Relaxed structures from a DFT study of the reaction Ge2H6(g) + H* → GeH3* + GeH4(g) (exchange with a surface group; the molecule's Ge atom gives one of its own H atoms to the leaving group, and takes the surface's) at a surface Ge atom on H-covered Ge(001)-2×1

They can include metastable forms and reference structures, such as a clean host or a free molecule. Learned potentials proposed many of the starting structures, and made any amorphous part.

A slab (Ge114H54), relaxed in r2SCAN+rVV10 with the first 64 atoms held:
168
Lattice="16.001 0 0 0 16.001 0 0 0 27.5" pbc="T T F"
H 2 0.829 6
H 6 0.829 6
H 10.001 0.829 6
H 14.001 0.829 6
H 2 3.171 6
H 6 3.171 6
H 10.001 3.171 6
H 14.001 3.171 6
H 2 4.829 6
H 6 4.829 6
H 10.001 4.829 6
H 14.001 4.829 6
H 2 7.171 6
H 6 7.171 6
H 10.001 7.171 6
H 14.001 7.171 6
H 2 8.83 6
H 6 8.83 6
H 10.001 8.83 6
H 14.001 8.83 6
H 2 11.172 6
H 6 11.172 6
H 10.001 11.172 6
H 14.001 11.172 6
H 2 12.83 6
H 6 12.83 6
H 10.001 12.83 6
H 14.001 12.83 6
H 2 15.172 6
H 6 15.172 6
H 10.001 15.172 6
H 14.001 15.172 6
Ge 2 2 7
Ge 6 2 7
Ge 10.001 2 7
Ge 14.001 2 7
Ge 2 6 7
Ge 6 6 7
Ge 10.001 6 7
Ge 14.001 6 7
Ge 2 10.001 7
Ge 6 10.001 7
Ge 10.001 10.001 7
Ge 14.001 10.001 7
Ge 2 14.001 7
Ge 6 14.001 7
Ge 10.001 14.001 7
Ge 14.001 14.001 7
Ge 0 2 8.414
Ge 4 2 8.414
Ge 8.001 2 8.414
Ge 12.001 2 8.414
Ge 0 6 8.414
Ge 4 6 8.414
Ge 8.001 6 8.414
Ge 12.001 6 8.414
Ge 0 10.001 8.414
Ge 4 10.001 8.414
Ge 8.001 10.001 8.414
Ge 12.001 10.001 8.414
Ge 0 14.001 8.414
Ge 4 14.001 8.414
Ge 8.001 14.001 8.414
Ge 12.001 14.001 8.414
Ge 4.032 0 9.824
Ge 7.968 0 9.824
Ge 12.031 0 9.823
Ge 15.97 0 9.823
Ge 4.033 4 9.824
Ge 7.967 4.001 9.824
Ge 12.031 3.999 9.82
Ge 15.971 3.999 9.82
Ge 4.032 8 9.824
Ge 7.969 8.001 9.824
Ge 12.031 8 9.822
Ge 15.97 8.001 9.822
Ge 4.033 12 9.824
Ge 7.967 12 9.824
Ge 12.03 12.002 9.82
Ge 15.971 12.002 9.82
Ge 2 3.998 11.148
Ge 10 3.998 11.148
Ge 2.001 12.002 11.148
Ge 10 12.002 11.148
Ge 2 0 11.151
Ge 10 0 11.151
Ge 2 8.001 11.151
Ge 10 8 11.151
Ge 6 0 11.323
Ge 14.001 0 11.32
Ge 6 4.003 11.326
Ge 14 3.995 11.313
Ge 6 8.001 11.324
Ge 14 8 11.317
Ge 6 11.997 11.327
Ge 14 12.005 11.313
Ge 2 2 12.514
Ge 10 2 12.514
Ge 1.999 5.998 12.511
Ge 10 5.997 12.511
Ge 2 10.003 12.512
Ge 10 10.003 12.512
Ge 2 14 12.514
Ge 9.999 14 12.514
Ge 6 2.001 12.787
Ge 14.001 2 12.782
Ge 6 6.005 12.792
Ge 14 5.992 12.769
Ge 6 9.996 12.794
Ge 14 10.007 12.769
Ge 6 14 12.787
Ge 14 14.001 12.781
Ge 0.117 2 14.074
Ge 3.881 2 14.076
Ge 8.119 2.001 14.075
Ge 11.883 1.999 14.073
Ge 0.109 5.992 14.06
Ge 3.877 5.999 14.078
Ge 8.123 5.999 14.079
Ge 11.889 5.992 14.061
Ge 0.11 10.008 14.06
Ge 3.877 10.001 14.081
Ge 8.123 10.001 14.08
Ge 11.89 10.008 14.061
Ge 0.117 14.001 14.072
Ge 3.881 13.999 14.076
Ge 8.119 13.999 14.076
Ge 11.883 14.001 14.071
Ge 0.75 -0.001 15.334
Ge 3.246 -0.001 15.336
Ge 8.754 0 15.335
Ge 11.25 -0.001 15.333
Ge 0.75 4.001 15.334
Ge 3.246 4 15.339
Ge 8.754 4 15.34
Ge 11.251 4 15.334
Ge 0.716 8.001 15.312
Ge 3.202 7.999 15.318
Ge 8.795 7.999 15.319
Ge 11.281 8 15.314
Ge 0.746 12 15.334
Ge 3.243 12.001 15.341
Ge 8.757 12.001 15.34
Ge 11.253 12.001 15.334
H 6 6.246 16.567
H 5.986 9.715 16.619
H 3.781 -0.001 16.779
H 8.22 -0.001 16.778
H 0.213 4.007 16.776
H 3.782 4.003 16.781
H 8.217 4 16.781
H 11.792 4.006 16.775
H 0.19 8.001 16.757
H 3.677 7.998 16.781
H 8.317 7.997 16.782
H 11.808 8 16.759
H 0.204 11.996 16.773
H 3.777 12.001 16.783
H 8.222 11.999 16.783
H 11.795 11.999 16.774
H 0.212 15.998 16.775
H 11.787 15.999 16.775
Ge 5.984 6.753 18.01
Ge 5.99 9.165 18.046
H 4.735 6.199 18.69
H 7.217 6.199 18.719
H 4.754 9.701 18.764
H 7.237 9.692 18.752

A slab (Ge114H54), relaxed in r2SCAN+rVV10 with the first 64 atoms held:
168
Lattice="16.001 0 0 0 16.001 0 0 0 27.5" pbc="T T F"
H 2 0.829 6
H 6 0.829 6
H 10.001 0.829 6
H 14.001 0.829 6
H 2 3.171 6
H 6 3.171 6
H 10.001 3.171 6
H 14.001 3.171 6
H 2 4.829 6
H 6 4.829 6
H 10.001 4.829 6
H 14.001 4.829 6
H 2 7.171 6
H 6 7.171 6
H 10.001 7.171 6
H 14.001 7.171 6
H 2 8.83 6
H 6 8.83 6
H 10.001 8.83 6
H 14.001 8.83 6
H 2 11.172 6
H 6 11.172 6
H 10.001 11.172 6
H 14.001 11.172 6
H 2 12.83 6
H 6 12.83 6
H 10.001 12.83 6
H 14.001 12.83 6
H 2 15.172 6
H 6 15.172 6
H 10.001 15.172 6
H 14.001 15.172 6
Ge 2 2 7
Ge 6 2 7
Ge 10.001 2 7
Ge 14.001 2 7
Ge 2 6 7
Ge 6 6 7
Ge 10.001 6 7
Ge 14.001 6 7
Ge 2 10.001 7
Ge 6 10.001 7
Ge 10.001 10.001 7
Ge 14.001 10.001 7
Ge 2 14.001 7
Ge 6 14.001 7
Ge 10.001 14.001 7
Ge 14.001 14.001 7
Ge 0 2 8.414
Ge 4 2 8.414
Ge 8.001 2 8.414
Ge 12.001 2 8.414
Ge 0 6 8.414
Ge 4 6 8.414
Ge 8.001 6 8.414
Ge 12.001 6 8.414
Ge 0 10.001 8.414
Ge 4 10.001 8.414
Ge 8.001 10.001 8.414
Ge 12.001 10.001 8.414
Ge 0 14.001 8.414
Ge 4 14.001 8.414
Ge 8.001 14.001 8.414
Ge 12.001 14.001 8.414
Ge 4.031 0 9.822
Ge 7.969 0 9.822
Ge 12.034 0.001 9.82
Ge 15.971 0 9.822
Ge 4.03 4 9.821
Ge 7.969 4 9.822
Ge 12.034 3.999 9.82
Ge 15.97 4 9.822
Ge 4.032 8.001 9.823
Ge 7.968 8.001 9.823
Ge 12.031 8.001 9.823
Ge 15.97 8.001 9.823
Ge 4.031 12 9.823
Ge 7.969 12 9.823
Ge 12.031 11.999 9.823
Ge 15.969 12 9.823
Ge 2.001 -0.001 11.149
Ge 10.003 0.003 11.144
Ge 2 4 11.149
Ge 10.003 3.998 11.145
Ge 2 8.001 11.15
Ge 10 8.004 11.151
Ge 2 11.999 11.151
Ge 10 11.998 11.151
Ge 5.999 0 11.319
Ge 14.002 0.001 11.318
Ge 5.998 3.999 11.318
Ge 14.001 4 11.32
Ge 6 8.004 11.323
Ge 14 8.001 11.32
Ge 6 11.999 11.322
Ge 14 11.999 11.321
Ge 2 2 12.512
Ge 10.001 2 12.511
Ge 2 6 12.512
Ge 10.006 5.998 12.504
Ge 2.001 10 12.516
Ge 9.996 10.001 12.522
Ge 2.001 14 12.513
Ge 10.006 14.004 12.505
Ge 6 2 12.782
Ge 14.001 2 12.782
Ge 5.997 5.999 12.777
Ge 14.001 6 12.782
Ge 5.999 10.002 12.791
Ge 13.998 9.999 12.785
Ge 5.998 14.001 12.78
Ge 14.002 14.002 12.779
Ge 0.118 2 14.072
Ge 3.882 1.999 14.072
Ge 8.118 2.001 14.071
Ge 11.882 2 14.071
Ge 0.117 6 14.072
Ge 3.882 6 14.072
Ge 8.119 5.994 14.053
Ge 11.882 6 14.071
Ge 0.116 9.999 14.072
Ge 3.881 10 14.082
Ge 8.114 10.003 14.09
Ge 11.881 9.999 14.078
Ge 0.117 14.002 14.07
Ge 3.882 13.999 14.075
Ge 8.121 14.008 14.056
Ge 11.885 14.003 14.068
Ge 0.752 0 15.332
Ge 3.247 0 15.334
Ge 8.753 -0.001 15.328
Ge 11.248 0 15.331
Ge 0.752 4 15.333
Ge 3.247 3.999 15.333
Ge 8.752 4.003 15.328
Ge 11.247 4 15.332
Ge 0.751 7.999 15.333
Ge 3.246 7.998 15.338
Ge 8.75 7.984 15.321
Ge 11.244 7.997 15.338
Ge 0.746 12.001 15.331
Ge 3.24 12.001 15.337
Ge 8.761 12.019 15.324
Ge 11.253 12.005 15.333
H 6.149 9.967 16.684
H 0.215 -0.001 16.774
H 3.782 0.001 16.776
H 11.783 -0.001 16.774
H 0.216 3.999 16.775
H 3.783 4.001 16.775
H 8.212 4.01 16.769
H 11.78 4.001 16.774
H 8.195 7.927 16.754
H 0.212 7.997 16.774
H 3.779 7.993 16.78
H 11.773 7.993 16.782
H 0.209 12.002 16.772
H 3.761 12.005 16.784
H 11.783 12.011 16.777
H 8.229 12.076 16.765
H 8.213 15.993 16.769
H 9.547 10.058 18.042
Ge 6.27 10.318 18.167
H 6.015 11.813 18.325
H 5.183 9.56 18.926
Ge 8.438 9.755 19.045
H 8.509 8.274 19.403
H 8.698 10.572 20.308

A slab (Ge114H54), relaxed in r2SCAN+rVV10 with the first 64 atoms held:
168
Lattice="16.001 0 0 0 16.001 0 0 0 27.5" pbc="T T F"
H 2 0.829 6
H 6 0.829 6
H 10.001 0.829 6
H 14.001 0.829 6
H 2 3.171 6
H 6 3.171 6
H 10.001 3.171 6
H 14.001 3.171 6
H 2 4.829 6
H 6 4.829 6
H 10.001 4.829 6
H 14.001 4.829 6
H 2 7.171 6
H 6 7.171 6
H 10.001 7.171 6
H 14.001 7.171 6
H 2 8.83 6
H 6 8.83 6
H 10.001 8.83 6
H 14.001 8.83 6
H 2 11.172 6
H 6 11.172 6
H 10.001 11.172 6
H 14.001 11.172 6
H 2 12.83 6
H 6 12.83 6
H 10.001 12.83 6
H 14.001 12.83 6
H 2 15.172 6
H 6 15.172 6
H 10.001 15.172 6
H 14.001 15.172 6
Ge 2 2 7
Ge 6 2 7
Ge 10.001 2 7
Ge 14.001 2 7
Ge 2 6 7
Ge 6 6 7
Ge 10.001 6 7
Ge 14.001 6 7
Ge 2 10.001 7
Ge 6 10.001 7
Ge 10.001 10.001 7
Ge 14.001 10.001 7
Ge 2 14.001 7
Ge 6 14.001 7
Ge 10.001 14.001 7
Ge 14.001 14.001 7
Ge 0 2 8.414
Ge 4 2 8.414
Ge 8.001 2 8.414
Ge 12.001 2 8.414
Ge 0 6 8.414
Ge 4 6 8.414
Ge 8.001 6 8.414
Ge 12.001 6 8.414
Ge 0 10.001 8.414
Ge 4 10.001 8.414
Ge 8.001 10.001 8.414
Ge 12.001 10.001 8.414
Ge 0 14.001 8.414
Ge 4 14.001 8.414
Ge 8.001 14.001 8.414
Ge 12.001 14.001 8.414
Ge 4.031 0 9.822
Ge 7.968 0 9.822
Ge 12.033 -0.001 9.821
Ge 15.97 0 9.822
Ge 4.031 4 9.823
Ge 7.969 4 9.823
Ge 12.032 4 9.823
Ge 15.969 4 9.823
Ge 4.031 8 9.822
Ge 7.968 8.001 9.822
Ge 12.032 8.001 9.822
Ge 15.97 8.001 9.822
Ge 4.031 12.001 9.823
Ge 7.969 12.001 9.822
Ge 12.032 12.001 9.822
Ge 15.969 12.001 9.823
Ge 2 0 11.149
Ge 2 4 11.15
Ge 2 8 11.15
Ge 10 8.002 11.147
Ge 2 12.001 11.149
Ge 10 12.001 11.15
Ge 10.001 15.999 11.146
Ge 10 4.001 11.151
Ge 6 -0.001 11.32
Ge 14.001 -0.001 11.32
Ge 6.001 4 11.321
Ge 14 4 11.321
Ge 6 8.001 11.32
Ge 14.001 8.001 11.32
Ge 6.001 12.001 11.321
Ge 14 12 11.321
Ge 2 2 12.513
Ge 10.001 1.996 12.509
Ge 1.999 6 12.513
Ge 9.999 6.004 12.511
Ge 2 10.001 12.513
Ge 10 10.001 12.512
Ge 2 14.001 12.513
Ge 10.001 14.001 12.513
Ge 6 1.999 12.782
Ge 14.001 1.999 12.782
Ge 6 6.001 12.783
Ge 14.001 6.001 12.783
Ge 6 10 12.783
Ge 14 10 12.783
Ge 6.001 14.001 12.783
Ge 14 14.001 12.783
Ge 0.118 2 14.072
Ge 3.882 1.999 14.073
Ge 8.12 1.996 14.067
Ge 11.883 1.996 14.069
Ge 0.117 6 14.073
Ge 3.882 6 14.072
Ge 8.118 6.004 14.072
Ge 11.881 6.004 14.069
Ge 0.118 10.001 14.072
Ge 3.882 10 14.072
Ge 8.119 10 14.073
Ge 11.882 10 14.072
Ge 0.118 14.001 14.072
Ge 3.882 14 14.072
Ge 8.119 14.002 14.073
Ge 11.882 14.002 14.073
Ge 0.752 0 15.333
Ge 3.247 -0.001 15.333
Ge 8.753 0 15.337
Ge 11.248 0 15.339
Ge 0.752 4 15.333
Ge 3.247 4 15.333
Ge 8.751 3.998 15.323
Ge 11.25 4 15.322
Ge 0.752 8 15.333
Ge 3.248 8 15.333
Ge 8.752 8.001 15.339
Ge 11.248 8.002 15.338
Ge 0.752 12.001 15.333
Ge 3.247 12 15.333
Ge 8.753 12.001 15.333
Ge 11.248 12.001 15.333
H 0.216 -0.001 16.775
H 3.784 0 16.775
H 8.21 -0.001 16.776
H 11.79 -0.001 16.778
H 0.216 3.999 16.776
H 3.784 4.001 16.775
H 8.185 3.991 16.752
H 11.817 4.003 16.751
H 0.215 8 16.775
H 3.784 8.001 16.775
H 8.21 8.005 16.778
H 11.791 8.005 16.777
H 0.216 12 16.775
H 3.783 12.001 16.776
H 8.217 12 16.775
H 11.784 12.001 16.775
H 10.086 5.901 17.864
H 9.911 2.144 17.962
Ge 9.644 5.198 19.145
Ge 10.376 2.911 19.197
H 8.124 5.276 19.235
H 11.897 2.837 19.264
H 10.238 5.951 20.333
H 9.803 2.223 20.433

A slab (Ge113H50), relaxed in r2SCAN+rVV10 with the first 64 atoms held:
163
Lattice="16.001 0 0 0 16.001 0 0 0 27.5" pbc="T T F"
H 2 0.829 6
H 6 0.829 6
H 10.001 0.829 6
H 14.001 0.829 6
H 2 3.171 6
H 6 3.171 6
H 10.001 3.171 6
H 14.001 3.171 6
H 2 4.829 6
H 6 4.829 6
H 10.001 4.829 6
H 14.001 4.829 6
H 2 7.171 6
H 6 7.171 6
H 10.001 7.171 6
H 14.001 7.171 6
H 2 8.83 6
H 6 8.83 6
H 10.001 8.83 6
H 14.001 8.83 6
H 2 11.172 6
H 6 11.172 6
H 10.001 11.172 6
H 14.001 11.172 6
H 2 12.83 6
H 6 12.83 6
H 10.001 12.83 6
H 14.001 12.83 6
H 2 15.172 6
H 6 15.172 6
H 10.001 15.172 6
H 14.001 15.172 6
Ge 2 2 7
Ge 6 2 7
Ge 10.001 2 7
Ge 14.001 2 7
Ge 2 6 7
Ge 6 6 7
Ge 10.001 6 7
Ge 14.001 6 7
Ge 2 10.001 7
Ge 6 10.001 7
Ge 10.001 10.001 7
Ge 14.001 10.001 7
Ge 2 14.001 7
Ge 6 14.001 7
Ge 10.001 14.001 7
Ge 14.001 14.001 7
Ge 0 2 8.414
Ge 4 2 8.414
Ge 8.001 2 8.414
Ge 12.001 2 8.414
Ge 0 6 8.414
Ge 4 6 8.414
Ge 8.001 6 8.414
Ge 12.001 6 8.414
Ge 0 10.001 8.414
Ge 4 10.001 8.414
Ge 8.001 10.001 8.414
Ge 12.001 10.001 8.414
Ge 0 14.001 8.414
Ge 4 14.001 8.414
Ge 8.001 14.001 8.414
Ge 12.001 14.001 8.414
Ge 4.031 0 9.822
Ge 7.969 0 9.822
Ge 12.032 0 9.822
Ge 15.969 0 9.823
Ge 4.031 4 9.822
Ge 7.969 4 9.822
Ge 12.033 4 9.821
Ge 15.97 4 9.822
Ge 4.031 8 9.822
Ge 7.969 8.001 9.822
Ge 12.032 8 9.822
Ge 15.97 8.001 9.823
Ge 4.031 12.001 9.822
Ge 7.969 12.001 9.822
Ge 12.033 12.001 9.822
Ge 15.97 12.001 9.822
Ge 2 0 11.149
Ge 10 0 11.149
Ge 2 4 11.149
Ge 10.001 3.999 11.147
Ge 2 8.001 11.149
Ge 10.001 8.001 11.149
Ge 2 12 11.149
Ge 10.001 12.002 11.147
Ge 6 0 11.32
Ge 14 0 11.321
Ge 6 4.001 11.32
Ge 14.001 4 11.32
Ge 5.999 8.001 11.32
Ge 14 8.001 11.32
Ge 6 12.001 11.32
Ge 14.001 12.001 11.32
Ge 2 2 12.512
Ge 10 2 12.512
Ge 2 6 12.513
Ge 10.003 5.999 12.509
Ge 2.001 10.001 12.513
Ge 10.003 10.002 12.51
Ge 2 14.001 12.512
Ge 10 14.001 12.512
Ge 6 2 12.782
Ge 14 2 12.783
Ge 5.999 6.001 12.782
Ge 14 6 12.782
Ge 5.999 10 12.782
Ge 14 10.001 12.782
Ge 6 14.001 12.782
Ge 14 14 12.783
Ge 0.118 2 14.071
Ge 3.882 2 14.071
Ge 8.118 2.001 14.07
Ge 11.881 2 14.072
Ge 0.117 6 14.071
Ge 3.882 6.001 14.074
Ge 8.12 6.005 14.066
Ge 11.882 5.998 14.072
Ge 0.117 10.002 14.071
Ge 3.882 10 14.074
Ge 8.12 9.997 14.067
Ge 11.882 10.003 14.072
Ge 0.118 14.001 14.072
Ge 3.882 14 14.072
Ge 8.118 14.001 14.071
Ge 11.881 14 14.072
Ge 0.752 0 15.332
Ge 3.248 0 15.332
Ge 8.751 0.001 15.332
Ge 11.247 0 15.333
Ge 0.752 4 15.332
Ge 3.248 4 15.333
Ge 8.749 4.003 15.33
Ge 11.245 4 15.334
Ge 0.749 8 15.33
Ge 3.244 8.001 15.334
Ge 8.744 8.001 15.347
Ge 11.244 8.001 15.327
Ge 0.752 12.001 15.332
Ge 3.248 12.001 15.333
Ge 8.749 11.999 15.33
Ge 11.245 12.001 15.334
H 0.217 -0.001 16.774
H 3.783 0 16.774
H 8.215 0 16.774
H 11.782 0 16.775
H 0.217 4 16.775
H 3.783 4 16.776
H 8.212 3.999 16.772
H 11.779 4.002 16.776
H 0.213 8 16.772
H 3.77 8.001 16.779
H 11.775 8.001 16.773
H 0.216 12 16.775
H 3.783 12.002 16.776
H 8.212 12.002 16.772
H 11.78 12 16.777
H 6.374 7.97 17.596
Ge 7.901 7.994 17.61
H 8.408 6.763 18.355
H 8.367 9.244 18.351
